Relaxed crystal structures

AuGaTe2 (I-42d), no spin, relaxed in r2SCAN+rVV10:
{"group": "I-42d", "cell": {"a": 6.228, "c": 12.201}, "sites": [["Au", "4a", 0, 0, 0], ["Ga", "4b", 0, 0, 0.5], ["Te", "8d", 0.2599, 0.25, 0.125]]}
